Relaxed surfaces of ThRuAsO (P4/nmm)

Miller indices refer to the conventional cell with roughly a = 4.1 Å, c = 7.7 Å. A slab's termination, or an adsorbate's site, needn't be the most stable one. Unless it was free, the lattice is the bulk crystal's, which may come from another functional.

A (001) slab (8 As, 8 O, 8 Ru and 8 Th atoms), relaxed in r2SCAN with the first 14 atoms held:
32
Lattice="5.8328 0 0 0 5.8328 0 0 0 31.5339" pbc="T T F"
Ru 0 1.458 13.059
Ru 2.916 1.458 13.059
Ru 0 4.375 13.059
Ru 2.916 4.375 13.059
As 1.458 0 14.337
As 4.375 2.916 14.337
Th 4.375 0 15.767
Th 1.458 2.916 15.767
O 0 1.458 17.037
O 2.916 1.458 17.037
O 0 4.375 17.037
O 2.916 4.375 17.037
Th 1.458 0 18.307
Th 4.375 2.916 18.307
Th 4.375 0 8.076
O 3.01 1.365 9.075
O 5.739 1.365 9.075
O 3.01 4.468 9.075
O 5.739 4.468 9.075
Th 1.458 0 10.261
Th 4.375 2.916 10.261
As 4.375 0 11.802
As 1.458 2.916 11.766
As 4.375 0 19.577
As 1.458 2.916 19.809
Ru 2.956 1.418 21.06
Ru 5.793 1.418 21.06
Ru 2.956 4.414 21.06
Ru 5.793 4.414 21.06
As 1.458 0 22.406
As 4.375 2.916 22.406
Th 1.458 2.916 23.043

A (001) slab (4 As, 4 O, 4 Ru and 4 Th atoms), relaxed in r2SCAN with the first 6 atoms held:
16
Lattice="4.1244 0 0 0 4.1244 0 0 0 30.1044" pbc="T T F"
O 3.093 1.031 13.067
O 1.031 3.093 13.067
Th 1.031 1.031 14.337
As 3.093 3.093 15.767
Ru 3.093 1.031 17.046
Ru 1.031 3.093 17.046
As 3.093 3.093 7.9
Ru 3.093 1.031 9.152
Ru 1.031 3.093 9.152
As 1.031 1.031 10.404
Th 3.093 3.093 11.788
As 1.031 1.031 18.338
Th 3.093 3.093 19.462
O 3.093 1.031 21.09
O 1.031 3.093 21.09
Th 1.031 1.031 21.998

A (102) slab (8 As, 8 O, 8 Ru and 8 Th atoms), relaxed in r2SCAN:
32
Lattice="4.1244 0 0 0 11.4611 0 0 0 25.6419" pbc="T T F"
O 1.031 3.367 7.96
Ru 1.031 9.314 8.024
As 1.031 6.877 8.196
Th 1.031 1.213 8.648
As 3.093 10.248 8.672
Th 3.093 4.389 8.816
Ru 3.093 7.783 9.167
O 3.093 2.026 9.26
Ru 1.031 6.216 10.559
O 1.031 0.556 10.814
Th 1.031 9.64 11.135
As 1.031 3.843 11.185
As 3.093 7.141 11.473
Th 3.093 1.432 11.828
Ru 3.093 4.769 12.06
O 3.093 10.523 12.152
O 1.031 9.018 13.49
Ru 1.031 3.311 13.582
Th 1.031 6.648 13.814
As 1.031 0.939 14.169
As 3.093 4.237 14.457
Th 3.093 9.901 14.507
O 3.093 7.524 14.828
Ru 3.093 1.864 15.083
O 1.031 6.054 16.382
Ru 1.031 0.297 16.475
Th 1.031 3.691 16.826
Th 3.093 6.867 16.994
As 1.031 9.293 16.97
As 3.093 1.203 17.446
Ru 3.093 10.227 17.617
O 3.093 4.713 17.682

A (114) slab (14 As, 14 O, 14 Ru and 14 Th atoms), relaxed in r2SCAN:
56
Lattice="5.8328 0 0 0 14.1209 0 0 0 25.9496" pbc="T T F"
As 0 2.741 7.798
As 0 6.571 8.143
Th 0 9.695 8.146
O 1.354 11.458 8.142
O 4.479 11.458 8.142
Ru 1.47 4.643 8.288
Ru 4.363 4.643 8.288
Th 0 13.36 8.599
As 2.916 0.187 9.257
Ru 1.456 2.089 9.607
Ru 4.377 2.089 9.607
Th 2.916 7.154 9.652
O 1.525 9.119 9.668
O 4.308 9.119 9.668
Th 2.916 11.137 9.881
As 2.916 3.991 10.016
Th 0 4.829 10.994
As 0 11.768 11.153
Ru 1.485 13.711 11.177
Ru 4.348 13.711 11.177
O 1.447 6.716 11.407
O 4.386 6.716 11.407
As 0 1.532 11.456
Th 0 8.658 11.78
Th 2.916 2.456 12.68
As 2.916 9.362 12.756
O 1.447 4.316 12.975
O 4.386 4.316 12.975
Ru 1.522 11.377 12.975
Ru 4.311 11.377 12.975
As 2.916 13.391 13.194
Th 2.916 6.176 13.269
Th 0 14.095 14.17
O 1.447 1.916 14.542
O 4.386 1.916 14.542
As 0 7.1 14.494
Ru 1.485 9.042 14.773
Ru 4.348 9.042 14.773
As 0 10.986 14.797
Th 0 3.804 14.956
As 2.916 4.641 15.933
Th 2.916 11.616 16.069
Th 2.916 1.479 16.298
Ru 1.456 6.543 16.342
Ru 4.377 6.543 16.342
O 1.525 13.634 16.282
O 4.308 13.634 16.282
As 2.916 8.446 16.692
Th 0 9.394 17.35
Ru 1.47 3.989 17.662
Ru 4.363 3.989 17.662
As 0 2.062 17.806
O 1.354 11.295 17.807
O 4.479 11.295 17.807
Th 0 13.058 17.804
As 0 5.891 18.152

A (112) slab (10 As, 10 O, 10 Ru and 10 Th atoms), relaxed in r2SCAN:
40
Lattice="5.8328 0 0 0 9.8658 0 0 0 25.8787" pbc="T T F"
As 2.916 6.632 7.787
Th 0 1.657 8.196
Ru 1.443 4.83 8.379
Ru 4.389 4.83 8.379
O 1.316 9.662 8.353
O 4.516 9.662 8.353
As 2.916 2.906 8.464
Th 0 7.772 8.728
Th 2.916 9.699 9.972
As 0 4.757 10.235
Ru 1.507 2.826 10.498
Ru 4.325 2.826 10.498
O 1.419 7.864 10.603
O 4.414 7.864 10.603
Th 2.916 5.986 10.91
As 0 1.013 11.11
As 2.916 3.169 12.518
Th 0 8.022 12.553
Ru 1.517 1.245 12.939
Ru 4.316 1.245 12.939
O 1.448 6.178 12.939
O 4.385 6.178 12.939
Th 0 4.333 13.326
As 2.916 9.186 13.361
As 0 1.476 14.769
Th 2.916 6.369 14.968
O 1.419 4.492 15.275
O 4.414 4.492 15.275
Ru 1.507 9.529 15.381
Ru 4.325 9.529 15.381
As 0 7.598 15.644
Th 2.916 2.657 15.907
Th 0 4.584 17.151
As 2.916 9.449 17.414
O 1.316 2.694 17.525
O 4.516 2.694 17.525
Ru 1.443 7.526 17.499
Ru 4.389 7.526 17.499
Th 0 0.833 17.683
As 2.916 5.724 18.092
